Relaxed surfaces of AlNi3O6 (R3)

Miller indices refer to the conventional cell with roughly a = 4.8 Å, c = 13.1 Å. A slab's termination, or an adsorbate's site, needn't be the most stable one. Unless it was free, the lattice is the bulk crystal's, which may come from another functional.

A (0001) slab (3 Al, 9 Ni and 18 O atoms, net moment 9 μB), relaxed in r2SCAN with the first 10 atoms held:
30
Lattice="4.825 0 0 -2.4125 4.1785 0 0 0 26.7309" pbc="T T F"
Ni 0 2.786 11.384
O 3.361 0.03 12.294
O 0.758 1.253 12.294
O 3.118 2.896 12.294
Ni 2.412 1.393 13.195
Al 0 0 13.572
O 1.647 0.126 14.423
O 3.892 1.363 14.423
O 1.698 2.689 14.423
Ni 0 2.786 15.347
Ni 0 0 7.451
O 3.064 0.021 7.927
O 0.898 1.515 7.927
O 3.275 2.643 7.927
Ni 0 2.786 8.877
Al 2.412 1.393 9.017
O -0.786 1.518 10.058
O 1.491 2.739 10.058
O -0.705 4.1 10.058
Ni 0 0 10.955
Ni 2.412 1.393 15.76
O 0.732 1.479 16.674
O -1.498 2.805 16.674
O 0.766 4.073 16.674
Ni 0 0 17.683
Al 0 2.786 17.921
O -0.654 1.338 18.805
O 1.581 2.943 18.805
O -0.927 4.076 18.805
Ni 2.412 1.393 19.246

A (01-12) slab (3 Al, 9 Ni and 18 O atoms, net moment 9 μB), relaxed in r2SCAN with the first 10 atoms held:
30
Lattice="4.825 0 0 0 5.2028 0 0 0 23.2533" pbc="T T F"
O 1.698 1.57 10.519
O 0.758 4.206 10.592
Ni 0 2.402 10.933
Ni 2.412 5.042 10.957
O 3.892 0.86 11.639
O 3.361 3.551 11.625
Ni 2.412 2.021 12.34
Al 0 4.615 12.335
O 1.647 0.198 12.684
O 0.706 2.848 12.734
O 3.213 1.147 7.113
O 4.138 3.78 7.139
Ni 4.82 2.001 7.461
Ni 2.524 4.625 7.472
O 1.001 0.497 8.046
O 1.54 3.064 8.03
Al 2.449 1.634 8.79
Ni 0.028 4.194 8.805
O 4.072 2.461 9.227
O 3.168 5.104 9.278
O 4.104 4.541 14.019
O 3.161 2.004 14.067
Ni 2.395 0.171 14.488
Ni 4.795 2.852 14.526
O 0.895 1.357 15.309
O 1.416 3.862 15.318
Al 2.481 2.386 15.731
Ni 4.718 5.018 15.859
O 3.129 0.701 16.223
O 3.978 3.301 16.215

A (10-14) slab (4 Al, 12 Ni and 24 O atoms, net moment 13.8 μB), relaxed in r2SCAN with the first 18 atoms held:
40
Lattice="4.825 0 0 0 7.0958 0 0 0 24.2402" pbc="T T F"
O 1.647 3.277 10.344
O 3.118 6.88 10.3
Ni 2.412 1.523 10.523
Ni 2.412 5.042 10.559
Al 0 2.849 11.09
Ni 0 6.403 11.082
O 0.758 1.074 11.318
O 4.111 4.546 11.344
O 3.361 2.034 12.075
O 1.48 5.587 12.165
O 0.706 3.065 12.888
O 4.059 6.558 12.931
Ni 0 1.227 13.146
Ni 0 4.803 13.111
Ni 2.412 2.588 13.67
Al 2.412 6.13 13.678
O 1.698 0.731 13.932
O 3.171 4.355 13.905
O 1.487 6.017 7.056
O 0.807 3.519 7.703
O 4.094 7.04 7.721
Ni 0.114 5.311 7.879
Ni 0.013 1.668 8.043
Ni 2.392 3.139 8.535
Al 2.497 6.641 8.479
O 1.798 1.302 8.642
O 3.212 4.827 8.569
O 3.869 2.369 9.539
O 1.015 5.876 9.517
O 3.849 1.783 14.714
O 0.978 5.283 14.673
O 3.065 6.338 15.538
Ni 2.37 1.011 15.716
O 1.604 2.74 15.662
Ni 2.496 4.446 15.721
Ni 0.011 5.932 16.189
Al 4.72 2.291 16.256
O 0.753 0.581 16.516
O 4.154 4.038 16.556
O 3.316 1.485 17.164

A (10-17) slab (6 Al, 18 Ni and 36 O atoms, net moment 19.9 μB), relaxed in r2SCAN with the first 26 atoms held:
60
Lattice="4.825 0 0 -2.4125 10.6944 0 0 0 25.0534" pbc="T T F"
O 3.892 0.998 10.424
Ni 2.412 3.89 10.714
O 0.758 7.108 10.693
O 1.647 2.125 10.932
Ni 0 5.337 10.892
O -1.464 8.223 11.196
Ni 2.412 0.466 11.531
O -0.714 3.598 11.596
O 0.706 9.42 11.735
Al 0 1.891 11.76
O 1.48 4.807 12.141
O 0.758 0.223 12.41
Ni 0 7.699 12.431
O -0.766 5.935 12.649
Ni 2.412 9.147 12.609
O 3.361 1.338 12.913
Ni 0 4.275 13.248
O 1.698 7.407 13.313
O 0.706 2.535 13.452
Al 2.412 5.7 13.477
O -0.933 8.617 13.858
Ni 0 0.814 14.148
O 3.171 4.033 14.127
Ni 2.412 2.262 14.326
O 1.647 9.744 14.366
O 0.948 5.148 14.63
O 1.476 3.885 7.098
O -0.752 4.994 7.482
Ni -0.004 6.66 7.712
Ni 0.105 3.402 8.077
O 1.782 6.552 8.103
O 0.817 1.648 8.325
Al 2.465 4.874 8.33
O -0.886 7.909 8.712
O 3.201 3.134 8.857
Ni -2.397 10.69 9.099
Ni 2.404 1.503 9.235
O 1.625 9.01 9.195
O 1.011 4.38 9.531
Ni 2.434 7.379 9.694
O -0.631 10.492 9.812
O 3.157 5.598 10
Al 0.039 8.747 10.04
Ni 2.383 8.103 14.94
O 1.682 0.548 15.056
O 3.073 6.36 15.209
Al -0.018 9.45 15.391
O 3.852 1.793 15.515
Ni 2.468 4.622 15.843
O 0.811 7.824 15.847
Ni 0.003 6.126 15.953
O 1.59 2.984 16.171
O -1.559 8.919 16.326
Ni 2.383 1.331 16.667
O -0.705 4.448 16.763
Al -0.106 2.705 16.872
O 0.633 10.321 16.935
Ni 2.432 10.196 17.355
O 0.775 1.175 17.573
O 3.307 2.183 17.946
